Relaxed structures from a DFT study of these cases:
- MoCl5 adsorbed on a full inhibitor layer of bis(dimethylamino)dimethylsilane (bound by SiMe2(NMe2)2 + H* → SiC4H12N* + C2H7N; 1.7 per nm²) on amorphous HfO2 with 6.7 OH per nm²
- the reaction O-H* + MoCl5 → O-MoCl4* + HCl at a full inhibitor layer of bis(dimethylamino)dimethylsilane (bound by SiMe2(NMe2)2 + H* → SiC4H12N* + C2H7N; 1.7 per nm²) on amorphous HfO2 with 6.7 OH per nm²
- the reaction MoCl5 → MoCl4* + Cl* at a full inhibitor layer of bis(dimethylamino)dimethylsilane (bound by SiMe2(NMe2)2 + H* → SiC4H12N* + C2H7N; 1.7 per nm²) on amorphous HfO2 with 6.7 OH per nm²
- the reaction O-[C4H12NSi]* + MoCl5 → O-MoCl4* + [C4H12NSi]Cl at a full inhibitor layer of bis(dimethylamino)dimethylsilane (bound by SiMe2(NMe2)2 + H* → SiC4H12N* + C2H7N; 1.7 per nm²) on amorphous HfO2 with 6.7 OH per nm²
- MoCl5 adsorbed on a full inhibitor layer of bis(dimethylamino)dimethylsilane (bound by SiMe2(NMe2)2 + H* → SiC4H12N* + C2H7N; 1.7 per nm²), less one molecule per cell, on amorphous HfO2 with 6.7 OH per nm²
- the reaction MoCl5 → MoCl4* + Cl* at a full inhibitor layer of bis(dimethylamino)dimethylsilane (bound by SiMe2(NMe2)2 + H* → SiC4H12N* + C2H7N; 1.7 per nm²), less one molecule per cell, on amorphous HfO2 with 6.7 OH per nm²
- the reaction O-H* + MoCl5 → O-MoCl4* + HCl at a full inhibitor layer of bis(dimethylamino)dimethylsilane (bound by SiMe2(NMe2)2 + H* → SiC4H12N* + C2H7N; 1.7 per nm²), less one molecule per cell, on amorphous HfO2 with 6.7 OH per nm²
- the reaction O-[C4H12NSi]* + MoCl5 → O-MoCl4* + [C4H12NSi]Cl at a full inhibitor layer of bis(dimethylamino)dimethylsilane (bound by SiMe2(NMe2)2 + H* → SiC4H12N* + C2H7N; 1.7 per nm²), less one molecule per cell, on amorphous HfO2 with 6.7 OH per nm²

They can include metastable forms and reference structures, such as a clean host or a free molecule. Learned potentials proposed many of the starting structures, and made any amorphous part.

A slab (C8Cl4H35Hf28MoN2O63Si2, net moment 1 μB), relaxed in r2SCAN+rVV10 with the first 49 atoms held:
143
Lattice="11.0452 0 0 -0.3012 10.8186 0 0 0 30" pbc="T T F"
H 3.936 6.808 6
O 4.147 7.473 6.655
H 0.503 1.544 7.021
H 2.618 3.776 7.005
O 1.034 0.885 7.479
O 1.971 3.436 7.627
H 6.892 8.544 7.691
O 1.544 9.102 7.87
O 9.528 8.735 8.066
Hf 3.057 7.979 8.209
H 4.377 10.627 8.22
O 2.018 6.307 8.3
O 4.565 9.685 8.312
O 6.901 8.257 8.61
Hf -0.088 9.996 8.559
O 10.165 4.413 8.75
Hf 2.333 1.742 8.914
O 4.261 1.958 8.916
Hf 1.026 4.792 8.981
H 6.879 6.044 8.958
O 9.872 0.572 9.287
O 6.962 5.309 9.578
O 7.571 2.533 9.751
Hf 8.725 8.243 9.782
O 1.72 0.124 9.932
Hf 5.617 9.168 10.042
O 1.548 3.061 10.13
Hf 8.717 4.309 10.109
O 3.958 7.954 10.117
Hf 5.618 2.347 10.356
O 9.403 6.454 10.389
O 10.53 9.066 10.431
O 5.564 0.263 10.567
Hf 8.797 1.012 10.78
O 7.66 9.826 10.836
O 0.983 5.385 10.872
O 5.046 4.194 10.951
O 6.887 7.56 10.973
O 9.74 2.813 11.216
Hf 6.206 5.764 11.69
O 1.466 8.172 11.661
Hf 0.733 10.249 11.7
Hf -0.152 6.857 11.828
Hf 0.517 3.438 11.92
O 7.726 4.499 11.956
O 4.279 2.079 12.061
O 6.846 1.814 12.203
Hf 3.387 7.977 12.179
O 5.192 9.052 12.168
O 9.995 0.187 12.247
O 1.024 1.504 12.355
O 4.189 6.125 12.351
O 10.274 5.043 12.595
O 2.804 10.186 12.571
Hf 5.154 0.291 12.652
Hf 4.015 3.96 12.792
O 9.411 8.114 12.786
Hf 7.374 8.695 12.753
O 2.042 4.084 13.139
O 6.755 6.892 13.473
O 6.691 10.454 13.503
Hf 7.449 3.175 13.593
O 5.776 4.282 13.647
O 0.468 9.924 13.719
O 0.388 6.87 13.905
Hf 10.807 1.083 13.987
O 8.831 1.746 14.245
O -0.067 3.166 14.203
O 3.035 8.093 14.233
O 4.48 0.042 14.589
O 3.793 2.758 14.612
Hf 10.228 5.161 14.583
Hf 10.169 8.601 14.72
O 8.276 4.716 14.81
Hf 2.256 10.05 14.752
O 7.956 8.776 14.851
H 5.687 4.998 15.038
Hf 7.948 0.181 15.141
O 1.564 1.254 15.09
Hf 1.848 3.382 15.089
O 6.469 1.712 15.206
O 3.224 5.158 15.208
O 9.659 10.54 15.343
Hf 7.474 6.717 15.405
Hf 1.954 6.779 15.366
O 9.505 6.851 15.611
O 0.76 5.038 15.822
O 1.025 8.617 15.803
Hf 4.591 1.595 15.899
O 5.815 5.491 15.912
O 3.304 0.015 16.764
O 2.749 3.347 17.059
Hf 4.212 5.008 17.068
O 6.932 7.482 17.138
O 2.988 6.763 17.164
O 5.227 3.089 17.255
O 7.442 10.794 17.272
H 6.188 3.157 17.411
H 7.335 8.205 17.627
H -0.033 10.694 17.556
Cl 8.318 2.851 17.665
H 3.015 7.598 17.752
H 2.426 2.942 17.871
H 0.312 9.008 17.933
H 4.998 9.542 17.956
C 0.514 10.032 18.234
Si 2.327 10.41 18.215
N 3.136 8.932 18.724
Mo 8.162 0.746 18.789
H 5.039 8.024 18.836
C 4.598 9.022 18.829
O 4.703 5.419 18.931
H 7.447 6.013 18.857
H 3.797 1.625 19.143
H 0.13 10.19 19.242
C 2.933 1.01 19.402
H 2.045 1.651 19.454
H 8.779 5.014 19.463
H 4.912 9.551 19.736
C 7.876 5.56 19.753
H 1.477 8.24 19.83
Cl 6.348 1.385 19.923
Cl 10.07 1.441 19.856
C 2.562 8.293 19.916
H 2.947 7.275 20
Cl 7.979 9.544 19.956
H 3.093 0.648 20.422
N 6.922 4.655 20.378
H 8.182 6.373 20.433
Si 5.279 5.22 20.454
H 2.819 8.831 20.838
H 4.296 2.981 20.957
H 5.85 7.607 20.959
H 8.373 3.452 21.297
H 3.157 4.293 21.251
C 4.204 3.992 21.354
C 5.308 6.8 21.455
C 7.491 4.044 21.565
H 4.326 7.174 21.742
H 6.775 3.377 22.046
H 7.816 4.794 22.307
H 4.426 3.959 22.423
H 5.849 6.575 22.381

A slab (C8H36Hf28N2O63Si2), relaxed in r2SCAN+rVV10 with the first 49 atoms held:
139
Lattice="11.0452 0 0 -0.3012 10.8186 0 0 0 30" pbc="T T F"
H 3.936 6.808 6
O 4.147 7.473 6.655
H 0.503 1.544 7.021
H 2.618 3.776 7.005
O 1.034 0.885 7.479
O 1.971 3.436 7.627
H 6.892 8.544 7.691
O 1.544 9.102 7.87
O 9.528 8.735 8.066
Hf 3.057 7.979 8.209
H 4.377 10.627 8.22
O 2.018 6.307 8.3
O 4.565 9.685 8.312
O 6.901 8.257 8.61
Hf -0.088 9.996 8.559
O 10.165 4.413 8.75
Hf 2.333 1.742 8.914
O 4.261 1.958 8.916
Hf 1.026 4.792 8.981
H 6.879 6.044 8.958
O 9.872 0.572 9.287
O 6.962 5.309 9.578
O 7.571 2.533 9.751
Hf 8.725 8.243 9.782
O 1.72 0.124 9.932
Hf 5.617 9.168 10.042
O 1.548 3.061 10.13
Hf 8.717 4.309 10.109
O 3.958 7.954 10.117
Hf 5.618 2.347 10.356
O 9.403 6.454 10.389
O 10.53 9.066 10.431
O 5.564 0.263 10.567
Hf 8.797 1.012 10.78
O 7.66 9.826 10.836
O 0.983 5.385 10.872
O 5.046 4.194 10.951
O 6.887 7.56 10.973
O 9.74 2.813 11.216
Hf 6.206 5.764 11.69
O 1.466 8.172 11.661
Hf 0.733 10.249 11.7
Hf -0.152 6.857 11.828
Hf 0.517 3.438 11.92
O 7.726 4.499 11.956
O 4.279 2.079 12.061
O 6.846 1.814 12.203
Hf 3.387 7.977 12.179
O 5.192 9.052 12.168
O 9.965 0.175 12.264
O 0.993 1.492 12.348
O 4.177 6.124 12.352
Hf 5.149 0.3 12.637
O 10.295 5.045 12.606
O 2.786 10.193 12.558
Hf 7.383 8.708 12.733
Hf 4.037 3.951 12.824
O 9.411 8.103 12.788
O 2.068 3.997 13.157
O 6.752 6.903 13.461
O 6.697 10.47 13.474
Hf 7.49 3.156 13.587
O 5.811 4.318 13.6
O 0.453 9.913 13.734
O 0.387 6.89 13.93
Hf 10.788 1.077 13.993
O -0.057 3.165 14.231
O 2.997 8.112 14.245
O 8.862 1.752 14.278
O 4.466 0.038 14.554
Hf 10.239 5.163 14.592
Hf 10.146 8.607 14.735
O 3.88 2.777 14.833
O 8.292 4.72 14.813
O 7.945 8.782 14.824
Hf 2.247 10.09 14.765
H 5.784 4.932 14.914
O 6.539 1.889 15.017
Hf 7.892 0.158 15.13
O 1.559 1.239 15.074
Hf 1.881 3.344 15.134
O 3.226 5.22 15.133
Hf 7.432 6.733 15.362
Hf 1.917 6.816 15.391
O 9.614 10.53 15.38
O 9.471 6.86 15.632
O 0.773 5.056 15.819
O 5.868 5.393 15.833
O 1.001 8.644 15.882
Hf 4.863 1.442 15.955
O 6.21 10.812 16.699
O 3.299 0.05 16.777
Hf 4.214 4.848 16.895
O 6.666 7.722 16.938
H 6.094 9.888 16.985
O 2.558 3.5 17.173
O 2.988 6.598 17.215
H 7.598 4.522 17.298
H -0.16 10.594 17.276
O 5.132 2.971 17.384
H 6.096 7.233 17.546
H 8.248 2.922 17.586
H 0.407 1.461 17.701
H 2.792 2.755 17.777
C 0.606 0.431 18.009
H 3.033 7.124 18.016
H 5.837 3.079 18.089
C 8.029 3.883 18.068
Si 2.417 0.071 18.17
H 8.976 4.318 18.414
O 5.13 5.56 18.565
H 1.701 8.516 18.62
H 0.119 0.261 18.974
H 5.034 0.589 18.963
H 7.953 6.818 19.031
N 3.081 1.388 19.123
H 3.383 8.935 19.061
C 2.342 9.272 19.078
N 7.066 3.692 19.156
C 4.412 1.146 19.668
H 7.838 1.809 19.679
H 1.276 2.314 19.689
Si 6.22 5.156 19.699
H 4.919 2.092 19.871
C 7.452 6.529 19.958
C 2.252 2.075 20.106
H 2.039 9.373 20.124
C 7.606 2.77 20.151
H 6.962 7.425 20.349
H 2.728 3.019 20.395
H 4.368 0.571 20.606
H 8.534 3.147 20.605
H 8.216 6.228 20.681
H 6.886 2.589 20.947
H 2.108 1.483 21.023
H 4.733 3.881 21.252
C 5.376 4.761 21.314
H 4.743 5.607 21.592
H 6.088 4.603 22.127

A slab (C8Cl5H36Hf28MoN2O63Si2, net moment 1 μB), relaxed in r2SCAN+rVV10 with the first 49 atoms held:
145
Lattice="11.0452 0 0 -0.3012 10.8186 0 0 0 30" pbc="T T F"
H 3.936 6.808 6
O 4.147 7.473 6.655
H 0.503 1.544 7.021
H 2.618 3.776 7.005
O 1.034 0.885 7.479
O 1.971 3.436 7.627
H 6.892 8.544 7.691
O 1.544 9.102 7.87
O 9.528 8.735 8.066
Hf 3.057 7.979 8.209
H 4.377 10.627 8.22
O 2.018 6.307 8.3
O 4.565 9.685 8.312
O 6.901 8.257 8.61
Hf -0.088 9.996 8.559
O 10.165 4.413 8.75
Hf 2.333 1.742 8.914
O 4.261 1.958 8.916
Hf 1.026 4.792 8.981
H 6.879 6.044 8.958
O 9.872 0.572 9.287
O 6.962 5.309 9.578
O 7.571 2.533 9.751
Hf 8.725 8.243 9.782
O 1.72 0.124 9.932
Hf 5.617 9.168 10.042
O 1.548 3.061 10.13
Hf 8.717 4.309 10.109
O 3.958 7.954 10.117
Hf 5.618 2.347 10.356
O 9.403 6.454 10.389
O 10.53 9.066 10.431
O 5.564 0.263 10.567
Hf 8.797 1.012 10.78
O 7.66 9.826 10.836
O 0.983 5.385 10.872
O 5.046 4.194 10.951
O 6.887 7.56 10.973
O 9.74 2.813 11.216
Hf 6.206 5.764 11.69
O 1.466 8.172 11.661
Hf 0.733 10.249 11.7
Hf -0.152 6.857 11.828
Hf 0.517 3.438 11.92
O 7.726 4.499 11.956
O 4.279 2.079 12.061
O 6.846 1.814 12.203
Hf 3.387 7.977 12.179
O 5.192 9.052 12.168
O 9.962 0.178 12.266
O 0.989 1.499 12.345
O 4.177 6.133 12.359
Hf 5.141 0.301 12.642
O 10.297 5.047 12.621
O 2.784 10.194 12.565
Hf 7.384 8.717 12.729
Hf 4.036 3.937 12.814
O 9.419 8.101 12.775
O 2.062 4.06 13.175
O 6.762 6.909 13.461
O 6.68 10.477 13.48
Hf 7.462 3.168 13.6
O 5.796 4.349 13.606
O 0.445 9.912 13.732
O 0.395 6.883 13.943
Hf 10.769 1.078 13.992
O -0.048 3.161 14.245
O 2.999 8.099 14.246
O 8.841 1.76 14.294
O 4.453 0.057 14.566
Hf 10.244 5.156 14.611
O 3.858 2.744 14.675
Hf 10.137 8.608 14.725
O 8.29 4.714 14.835
O 7.965 8.794 14.786
Hf 2.237 10.102 14.766
O 1.565 1.23 15.035
O 6.503 1.917 15.033
H 5.716 4.997 14.982
Hf 7.861 0.165 15.14
Hf 1.904 3.333 15.121
O 3.248 5.184 15.288
Hf 1.925 6.838 15.4
Hf 7.425 6.75 15.361
O 9.599 10.535 15.377
O 9.466 6.863 15.627
O 0.791 5.043 15.849
Hf 4.776 1.502 15.941
O 5.832 5.459 15.883
O 0.999 8.639 15.881
O 6.43 0.012 16.655
O 3.238 0.088 16.775
O 6.692 7.903 16.836
H 6.017 9.904 16.942
Hf 4.189 4.935 17.031
H -0.007 0.283 17.085
O 2.814 3.3 17.087
H 6.282 3.319 17.248
O 3.098 6.779 17.206
O 5.34 3.119 17.294
H 0.52 1.914 17.521
H 8.616 3.506 17.464
H 6.188 7.511 17.553
C 0.538 0.864 17.827
H 2.853 2.698 17.895
H 10.16 4.181 17.991
H 2.984 7.291 18.013
Si 2.245 0.194 18.096
C 9.099 4.092 18.25
H 8.676 5.1 18.238
H 7.832 1.479 18.253
H 1.172 8.708 18.327
O 5.838 5.734 18.439
H 8.833 0.06 18.608
H 4.953 0.594 18.762
H -0.008 0.797 18.771
C 1.741 9.385 18.969
C 8.237 0.864 19.057
N 3.024 1.398 19.124
H 2.688 8.923 19.247
H 7.385 0.401 19.571
C 4.381 1.061 19.567
Cl 3.517 4.983 19.642
H 4.908 1.963 19.878
H 1.277 2.252 19.941
Si 8.949 3.352 19.939
Cl 4.948 8.243 19.942
H 1.171 9.527 19.892
N 9.042 1.66 19.969
Mo 5.796 6.12 20.126
C 2.232 1.846 20.275
H 4.364 0.354 20.409
Cl 6.869 3.735 20.529
Cl 7.886 6.987 20.517
H 10.098 0.037 20.77
H 2.769 2.635 20.805
H 2.037 1.029 20.985
C 9.508 0.895 21.113
H 0.008 3.852 21.092
H 9.942 5.223 21.141
C 10.008 4.139 21.228
H 8.672 0.504 21.708
H 10.141 1.503 21.757
H 9.698 3.863 22.236
Cl 5.109 5.802 22.314

A slab (C4Cl4H24Hf28MoNO63Si, net moment 1 μB), relaxed in r2SCAN+rVV10 with the first 49 atoms held:
126
Lattice="11.0452 0 0 -0.3012 10.8186 0 0 0 30" pbc="T T F"
H 3.936 6.808 6
O 4.147 7.473 6.655
H 0.503 1.544 7.021
H 2.618 3.776 7.005
O 1.034 0.885 7.479
O 1.971 3.436 7.627
H 6.892 8.544 7.691
O 1.544 9.102 7.87
O 9.528 8.735 8.066
Hf 3.057 7.979 8.209
H 4.377 10.627 8.22
O 2.018 6.307 8.3
O 4.565 9.685 8.312
O 6.901 8.257 8.61
Hf -0.088 9.996 8.559
O 10.165 4.413 8.75
Hf 2.333 1.742 8.914
O 4.261 1.958 8.916
Hf 1.026 4.792 8.981
H 6.879 6.044 8.958
O 9.872 0.572 9.287
O 6.962 5.309 9.578
O 7.571 2.533 9.751
Hf 8.725 8.243 9.782
O 1.72 0.124 9.932
Hf 5.617 9.168 10.042
O 1.548 3.061 10.13
Hf 8.717 4.309 10.109
O 3.958 7.954 10.117
Hf 5.618 2.347 10.356
O 9.403 6.454 10.389
O 10.53 9.066 10.431
O 5.564 0.263 10.567
Hf 8.797 1.012 10.78
O 7.66 9.826 10.836
O 0.983 5.385 10.872
O 5.046 4.194 10.951
O 6.887 7.56 10.973
O 9.74 2.813 11.216
Hf 6.206 5.764 11.69
O 1.466 8.172 11.661
Hf 0.733 10.249 11.7
Hf -0.152 6.857 11.828
Hf 0.517 3.438 11.92
O 7.726 4.499 11.956
O 4.279 2.079 12.061
O 6.846 1.814 12.203
Hf 3.387 7.977 12.179
O 5.192 9.052 12.168
O 9.965 0.175 12.262
O 0.995 1.497 12.349
O 4.176 6.133 12.356
Hf 5.149 0.305 12.644
O 10.293 5.047 12.618
O 2.784 10.191 12.571
Hf 7.381 8.714 12.733
Hf 4.037 3.938 12.813
O 9.418 8.102 12.778
O 2.062 4.06 13.168
O 6.762 6.908 13.465
O 6.683 10.475 13.485
Hf 7.458 3.168 13.602
O 5.795 4.355 13.614
O 0.448 9.908 13.734
O 0.397 6.879 13.938
Hf 10.765 1.072 13.991
O -0.052 3.154 14.223
O 8.837 1.759 14.291
O 3.004 8.095 14.25
O 4.457 0.066 14.564
Hf 10.243 5.149 14.606
O 3.852 2.741 14.654
Hf 10.134 8.611 14.726
O 8.289 4.711 14.845
O 7.96 8.79 14.794
Hf 2.246 10.098 14.763
O 6.491 1.918 15.02
H 5.724 5.001 15.002
Hf 7.861 0.171 15.146
O 1.548 1.223 15.058
Hf 1.894 3.313 15.104
O 3.253 5.174 15.27
Hf 7.437 6.748 15.367
Hf 1.911 6.834 15.39
O 9.598 10.535 15.376
O 9.477 6.859 15.616
O 0.798 5.024 15.83
Hf 4.766 1.519 15.941
O 5.828 5.469 15.903
O 1.006 8.629 15.886
O 6.455 0.048 16.681
O 3.269 0.071 16.756
O 6.758 7.869 16.888
O 2.846 3.222 17.049
Hf 4.162 4.919 17.001
H 6.045 9.952 16.998
H 6.307 3.323 17.205
O 3.028 6.71 17.228
H -0.213 10.766 17.202
O 5.362 3.145 17.284
H 6.322 7.427 17.621
H 0.437 1.587 17.746
H 2.849 2.653 17.879
C 0.58 0.528 17.979
H 2.863 7.207 18.036
Si 2.369 0.075 18.142
O 5.629 5.9 18.495
H 1.542 8.536 18.53
H 5.052 0.653 18.713
H 0.072 0.319 18.925
H 3.253 8.886 18.955
C 2.223 9.249 19.001
N 3.085 1.342 19.136
C 4.47 1.068 19.539
Cl 3.312 4.778 19.639
H 4.957 1.989 19.863
H 1.329 2.102 20.042
H 1.95 9.317 20.056
Mo 5.478 5.843 20.206
C 2.3 1.699 20.327
H 4.511 0.344 20.365
Cl 7.473 6.858 20.705
H 2.829 2.463 20.896
H 2.143 0.836 20.99
Cl 4.316 7.46 21.284
Cl 6.059 3.98 21.351

A slab (C4Cl5H25Hf28MoNO63Si, net moment 1 μB), relaxed in r2SCAN+rVV10 with the first 49 atoms held:
128
Lattice="11.0452 0 0 -0.3012 10.8186 0 0 0 30" pbc="T T F"
H 3.936 6.808 6
O 4.147 7.473 6.655
H 0.503 1.544 7.021
H 2.618 3.776 7.005
O 1.034 0.885 7.479
O 1.971 3.436 7.627
H 6.892 8.544 7.691
O 1.544 9.102 7.87
O 9.528 8.735 8.066
Hf 3.057 7.979 8.209
H 4.377 10.627 8.22
O 2.018 6.307 8.3
O 4.565 9.685 8.312
O 6.901 8.257 8.61
Hf -0.088 9.996 8.559
O 10.165 4.413 8.75
Hf 2.333 1.742 8.914
O 4.261 1.958 8.916
Hf 1.026 4.792 8.981
H 6.879 6.044 8.958
O 9.872 0.572 9.287
O 6.962 5.309 9.578
O 7.571 2.533 9.751
Hf 8.725 8.243 9.782
O 1.72 0.124 9.932
Hf 5.617 9.168 10.042
O 1.548 3.061 10.13
Hf 8.717 4.309 10.109
O 3.958 7.954 10.117
Hf 5.618 2.347 10.356
O 9.403 6.454 10.389
O 10.53 9.066 10.431
O 5.564 0.263 10.567
Hf 8.797 1.012 10.78
O 7.66 9.826 10.836
O 0.983 5.385 10.872
O 5.046 4.194 10.951
O 6.887 7.56 10.973
O 9.74 2.813 11.216
Hf 6.206 5.764 11.69
O 1.466 8.172 11.661
Hf 0.733 10.249 11.7
Hf -0.152 6.857 11.828
Hf 0.517 3.438 11.92
O 7.726 4.499 11.956
O 4.279 2.079 12.061
O 6.846 1.814 12.203
Hf 3.387 7.977 12.179
O 5.192 9.052 12.168
O 10.005 0.143 12.231
O 1.01 1.468 12.324
O 4.164 6.136 12.349
O 2.817 10.205 12.524
Hf 5.243 0.336 12.609
O 10.305 5.059 12.602
Hf 7.374 8.698 12.733
Hf 4.039 3.967 12.806
O 9.39 8.093 12.78
O 2.083 3.92 13.13
O 6.722 6.886 13.454
O 6.738 10.475 13.47
Hf 7.508 3.136 13.62
O 5.807 4.285 13.58
O 0.494 9.842 13.802
Hf 10.798 1.047 13.968
O 0.372 6.924 13.985
O 8.878 1.716 14.204
O -0.065 3.14 14.182
O 2.88 8.2 14.331
O 4.512 0.266 14.453
Hf 10.218 5.154 14.584
Hf 2.398 10.266 14.622
Hf 10.046 8.57 14.749
O 8.287 4.652 14.814
O 7.917 8.759 14.808
H 5.804 4.83 14.889
O 1.599 1.241 15.007
O 3.234 5.213 14.971
Hf 7.915 0.155 15.146
O 6.633 1.918 15.116
O 3.913 2.873 15.105
Hf 1.879 3.304 15.118
O 9.618 10.528 15.311
Hf 2.002 6.679 15.394
Hf 7.345 6.693 15.359
O 9.376 6.796 15.563
O 0.765 5.009 15.772
O 5.886 5.263 15.822
Hf 4.973 1.428 16.139
O 0.664 8.394 16.398
O 3.175 10.749 16.588
O 6.216 10.731 16.677
Hf 4.248 4.589 16.841
O 6.378 7.727 16.768
H 6.079 9.801 16.946
O 3.043 6.399 17.146
O 2.374 3.563 17.181
H 7.634 4.356 17.348
H 2.56 10.811 17.337
H 5.78 7.255 17.362
O 5.044 2.828 17.531
H 1.704 4.123 17.596
Cl 9.021 8.881 17.78
H 8.473 2.887 17.858
Cl 0.721 0.242 18.03
H 3.012 6.915 17.968
C 8.054 3.834 18.207
Mo 0.282 8.713 18.211
O 5.113 5.443 18.475
H 6.195 3.083 18.594
Cl 0.091 6.367 18.573
H 8.836 4.431 18.674
Cl 2.537 8.713 18.97
N 6.962 3.553 19.175
H 7.878 6.695 19.187
Si 6.052 5.099 19.726
H 7.863 1.748 19.797
C 7.338 6.373 20.081
C 7.421 2.639 20.245
H 6.856 7.263 20.495
Cl 10.724 8.962 20.465
H 8.076 6.035 20.814
H 6.577 2.349 20.865
H 8.172 3.136 20.859
H 4.434 3.725 20.989
C 5.069 4.587 21.209
H 4.407 5.415 21.477
H 5.682 4.359 22.082

A slab (C4Cl5H25Hf28MoNO63Si, net moment 1 μB), relaxed in r2SCAN+rVV10 with the first 49 atoms held:
128
Lattice="11.0452 0 0 -0.3012 10.8186 0 0 0 30" pbc="T T F"
H 3.936 6.808 6
O 4.147 7.473 6.655
H 0.503 1.544 7.021
H 2.618 3.776 7.005
O 1.034 0.885 7.479
O 1.971 3.436 7.627
H 6.892 8.544 7.691
O 1.544 9.102 7.87
O 9.528 8.735 8.066
Hf 3.057 7.979 8.209
H 4.377 10.627 8.22
O 2.018 6.307 8.3
O 4.565 9.685 8.312
O 6.901 8.257 8.61
Hf -0.088 9.996 8.559
O 10.165 4.413 8.75
Hf 2.333 1.742 8.914
O 4.261 1.958 8.916
Hf 1.026 4.792 8.981
H 6.879 6.044 8.958
O 9.872 0.572 9.287
O 6.962 5.309 9.578
O 7.571 2.533 9.751
Hf 8.725 8.243 9.782
O 1.72 0.124 9.932
Hf 5.617 9.168 10.042
O 1.548 3.061 10.13
Hf 8.717 4.309 10.109
O 3.958 7.954 10.117
Hf 5.618 2.347 10.356
O 9.403 6.454 10.389
O 10.53 9.066 10.431
O 5.564 0.263 10.567
Hf 8.797 1.012 10.78
O 7.66 9.826 10.836
O 0.983 5.385 10.872
O 5.046 4.194 10.951
O 6.887 7.56 10.973
O 9.74 2.813 11.216
Hf 6.206 5.764 11.69
O 1.466 8.172 11.661
Hf 0.733 10.249 11.7
Hf -0.152 6.857 11.828
Hf 0.517 3.438 11.92
O 7.726 4.499 11.956
O 4.279 2.079 12.061
O 6.846 1.814 12.203
Hf 3.387 7.977 12.179
O 5.192 9.052 12.168
O 9.999 0.191 12.247
O 0.987 1.478 12.354
O 4.179 6.12 12.352
O 2.781 10.185 12.538
Hf 5.173 0.304 12.632
O 10.289 5.039 12.589
Hf 4.043 3.955 12.83
O 9.398 8.116 12.787
Hf 7.371 8.692 12.756
O 2.072 3.964 13.149
O 6.744 6.889 13.479
O 6.713 10.469 13.499
Hf 7.496 3.14 13.604
O 5.816 4.297 13.609
O 0.446 9.916 13.732
O 0.375 6.89 13.905
Hf 10.789 1.065 14.025
O -0.066 3.158 14.204
O 3.006 8.117 14.237
O 8.861 1.72 14.275
O 4.444 0.096 14.505
Hf 10.231 5.16 14.574
Hf 10.147 8.601 14.746
Hf 2.257 10.081 14.75
O 8.293 4.698 14.826
O 3.883 2.811 14.9
H 5.808 4.873 14.943
O 7.934 8.764 14.855
O 1.558 1.238 15.087
O 6.561 1.897 15.068
Hf 1.864 3.337 15.13
O 3.22 5.229 15.094
Hf 7.895 0.139 15.179
Hf 7.438 6.696 15.389
Hf 1.908 6.816 15.367
O 9.627 10.518 15.398
O 9.474 6.842 15.621
O 0.766 5.065 15.78
O 0.984 8.622 15.85
O 5.889 5.322 15.866
Hf 4.866 1.416 15.977
O 6.094 10.744 16.621
O 3.1 10.751 16.675
Hf 4.183 4.829 16.859
O 6.722 7.607 17.019
H 5.958 9.849 16.969
O 2.486 3.591 17.153
O 2.984 6.616 17.164
H 2.845 0.031 17.456
Cl 10.63 2.415 17.513
O 4.996 2.898 17.486
H 6.147 7.124 17.626
H 2.483 2.891 17.824
H 3.063 7.128 17.971
H 7.585 4.66 18.077
H 7.96 2.935 18.228
H 5.568 2.989 18.281
Cl 8.661 0.116 18.609
O 4.958 5.565 18.579
Cl 0.223 9.493 18.593
C 7.764 3.855 18.793
Mo 10.863 0.741 19.009
Cl 2.095 1.396 19.398
H 8.672 4.082 19.368
N 6.609 3.679 19.656
H 7.445 6.764 19.886
Si 5.608 5.111 19.987
H 7.115 1.708 20.152
C 6.798 2.634 20.644
C 6.711 6.461 20.637
H 3.726 3.748 20.845
H 6.12 7.345 20.888
Cl 10.379 1.287 21.131
H 5.873 2.45 21.187
C 4.298 4.609 21.203
H 3.595 5.437 21.326
H 7.587 2.893 21.365
H 7.248 6.151 21.536
H 4.697 4.369 22.191
